Relaxed structures: Fr4RbBr5

Films of Fr4RbBr5 with (010) faces were cut to different thicknesses. Each has the bulk's composition, and bare surfaces. Indices refer to the conventional cell of the ordered crystal (Immm). The in-plane lattice was held at the bulk's, and all atoms relaxed.

The (010) surface of Fr4RbBr5 (Immm), 3.6 Å film, relaxed in HSE06:
10
Lattice="26.2086 0 0 0 5.2161 0 0 0 13" pbc="T T F"
Br 0 0 6.5
Br 5.347 0 6.5
Br 10.706 0 6.5
Br 15.502 0 6.5
Br 20.861 0 6.5
Fr 2.672 2.608 6.5
Fr 8.015 2.608 6.5
Rb 13.104 2.608 6.5
Fr 18.194 2.608 6.5
Fr 23.536 2.608 6.5

The (010) surface of Fr4RbBr5 (Immm), 3.6 Å film, relaxed in PBEsol:
10
Lattice="25.6508 0 0 0 5.1055 0 0 0 13" pbc="T T F"
Br 0 0 6.5
Br 5.231 0 6.5
Br 10.472 0 6.5
Br 15.178 0 6.5
Br 20.42 0 6.5
Fr 2.615 2.553 6.5
Fr 7.842 2.553 6.5
Rb 12.825 2.553 6.5
Fr 17.808 2.553 6.5
Fr 23.036 2.553 6.5

The (010) surface of Fr4RbBr5 (Immm), 3.6 Å film, relaxed in r2SCAN:
10
Lattice="26.1132 0 0 0 5.1847 0 0 0 13" pbc="T T F"
Br 0 0 6.5
Br 5.337 0 6.5
Br 10.687 0 6.5
Br 15.427 0 6.5
Br 20.776 0 6.5
Fr 2.667 2.592 6.5
Fr 7.999 2.592 6.5
Rb 13.057 2.592 6.5
Fr 18.114 2.592 6.5
Fr 23.446 2.592 6.5

The (010) surface of Fr4RbBr5 (Immm), 7.3 Å film, relaxed in HSE06:
20
Lattice="26.2086 0 0 0 5.2161 0 0 0 16.6309" pbc="T T F"
Br 0 0 6.281
Fr 2.66 2.608 6.267
Fr 23.549 2.608 6.267
Br 5.336 0 6.441
Br 20.873 0 6.441
Fr 8.011 2.608 6.543
Fr 18.197 2.608 6.543
Br 10.703 0 6.733
Br 15.505 0 6.733
Rb 13.104 2.608 6.912
Rb 0 0 9.719
Br 2.401 2.608 9.898
Br 23.807 2.608 9.898
Fr 5.093 0 10.088
Fr 21.116 0 10.088
Br 7.769 2.608 10.19
Br 18.44 2.608 10.19
Br 13.104 2.608 10.35
Fr 10.444 0 10.364
Fr 15.764 0 10.364

The (010) surface of Fr4RbBr5 (Immm), 7.3 Å film, relaxed in PBEsol:
20
Lattice="25.6508 0 0 0 5.1055 0 0 0 16.6309" pbc="T T F"
Br 0 0 6.335
Fr 2.604 2.553 6.315
Fr 23.047 2.553 6.315
Br 5.221 0 6.493
Br 20.43 0 6.493
Fr 7.838 2.553 6.567
Fr 17.812 2.553 6.567
Br 10.473 0 6.757
Br 15.178 0 6.757
Rb 12.825 2.553 6.919
Rb 0 0 9.712
Br 2.352 2.553 9.874
Br 23.299 2.553 9.874
Fr 4.987 0 10.064
Fr 20.664 0 10.064
Br 7.605 2.553 10.138
Br 18.046 2.553 10.138
Fr 10.222 0 10.316
Fr 15.429 0 10.316
Br 12.825 2.553 10.296

The (010) surface of Fr4RbBr5 (Immm), 7.3 Å film, relaxed in r2SCAN:
20
Lattice="26.1132 0 0 0 5.1847 0 0 0 16.6309" pbc="T T F"
Br 0 0 6.3
Fr 2.654 2.592 6.253
Fr 23.459 2.592 6.253
Br 5.322 0 6.453
Br 20.791 0 6.453
Fr 7.993 2.592 6.536
Fr 18.12 2.592 6.536
Br 10.681 0 6.752
Br 15.432 0 6.752
Rb 13.057 2.592 6.912
Rb 0 0 9.719
Br 2.375 2.592 9.879
Br 23.738 2.592 9.879
Fr 5.064 0 10.094
Fr 21.05 0 10.094
Br 7.734 2.592 10.178
Br 18.379 2.592 10.178
Br 13.057 2.592 10.331
Fr 10.403 0 10.378
Fr 15.711 0 10.378

The (010) surface of Fr4RbBr5 (Immm), 14.5 Å film, relaxed in HSE06:
40
Lattice="26.2086 0 0 0 5.2161 0 0 0 23.8927" pbc="T T F"
Br 5.324 0 6.366
Br 20.884 0 6.366
Fr 2.634 2.608 6.363
Fr 8.001 2.608 6.382
Fr 18.208 2.608 6.382
Fr 23.575 2.608 6.363
Br 0 0 6.508
Br 10.71 0 6.496
Br 15.499 0 6.496
Rb 13.104 2.608 6.705
Rb 0 0 10.04
Br 2.435 2.608 10.018
Br 23.774 2.608 10.018
Fr 5.148 0 10.065
Fr 21.061 0 10.065
Br 7.81 2.608 10.074
Br 18.399 2.608 10.074
Fr 10.483 0 10.171
Fr 15.726 0 10.171
Br 13.104 2.608 10.229
Br 0 0 13.664
Fr 2.621 2.608 13.722
Fr 23.587 2.608 13.722
Br 5.295 0 13.819
Br 20.914 0 13.819
Fr 7.956 2.608 13.827
Fr 18.252 2.608 13.827
Br 10.67 0 13.874
Br 15.539 0 13.874
Rb 13.104 2.608 13.852
Rb 0 0 17.187
Br 2.394 2.608 17.396
Br 13.104 2.608 17.385
Br 23.814 2.608 17.396
Fr 5.103 0 17.511
Fr 10.47 0 17.529
Fr 15.738 0 17.529
Fr 21.105 0 17.511
Br 7.78 2.608 17.527
Br 18.429 2.608 17.527

The (010) surface of Fr4RbBr5 (Immm), 14.5 Å film, relaxed in PBEsol:
40
Lattice="25.6508 0 0 0 5.1055 0 0 0 23.8927" pbc="T T F"
Br 5.205 0 6.497
Br 20.446 0 6.497
Fr 2.577 2.553 6.5
Fr 7.82 2.553 6.493
Fr 17.831 2.553 6.493
Fr 23.074 2.553 6.5
Br 10.474 0 6.575
Br 15.177 0 6.575
Br 0 0 6.664
Rb 12.825 2.553 6.765
Rb 0 0 10.11
Fr 5.038 0 10.116
Fr 20.612 0 10.116
Br 2.382 2.553 10.079
Br 7.644 2.553 10.099
Br 18.007 2.553 10.099
Br 23.268 2.553 10.079
Fr 10.263 0 10.175
Fr 15.388 0 10.175
Br 12.825 2.553 10.224
Br 0 0 13.668
Fr 2.562 2.553 13.718
Fr 23.088 2.553 13.718
Br 5.181 0 13.794
Br 10.443 0 13.814
Br 15.208 0 13.814
Br 20.47 0 13.794
Fr 7.787 2.553 13.777
Rb 12.825 2.553 13.783
Fr 17.864 2.553 13.777
Rb 0 0 17.127
Br 12.825 2.553 17.229
Br 2.351 2.553 17.318
Br 23.3 2.553 17.318
Fr 5.006 0 17.4
Fr 10.248 0 17.392
Fr 15.403 0 17.392
Fr 20.645 0 17.4
Br 7.621 2.553 17.396
Br 18.03 2.553 17.396

The (010) surface of Fr4RbBr5 (Immm), 14.5 Å film, relaxed in r2SCAN:
40
Lattice="26.1132 0 0 0 5.1847 0 0 0 23.8927" pbc="T T F"
Br 5.309 0 6.392
Br 20.804 0 6.392
Fr 2.627 2.592 6.386
Fr 7.978 2.592 6.392
Fr 18.135 2.592 6.392
Fr 23.487 2.592 6.386
Br 10.69 0 6.504
Br 15.424 0 6.504
Br 0 0 6.577
Rb 13.057 2.592 6.713
Br 2.403 2.592 10.034
Br 23.711 2.592 10.034
Rb 0 0 10.071
Fr 5.116 0 10.08
Fr 20.997 0 10.08
Br 7.771 2.592 10.073
Br 18.342 2.592 10.073
Fr 10.44 0 10.167
Fr 15.673 0 10.167
Br 13.057 2.592 10.223
Br 0 0 13.67
Fr 2.617 2.592 13.726
Fr 23.497 2.592 13.726
Br 5.286 0 13.82
Br 20.828 0 13.82
Fr 7.94 2.592 13.813
Rb 13.057 2.592 13.822
Fr 18.173 2.592 13.813
Br 10.654 0 13.859
Br 15.459 0 13.859
Rb 0 0 17.18
Br 13.057 2.592 17.316
Br 2.367 2.592 17.388
Br 23.746 2.592 17.388
Fr 5.079 0 17.5
Fr 10.43 0 17.507
Fr 15.683 0 17.507
Fr 21.035 0 17.5
Br 7.747 2.592 17.501
Br 18.366 2.592 17.501
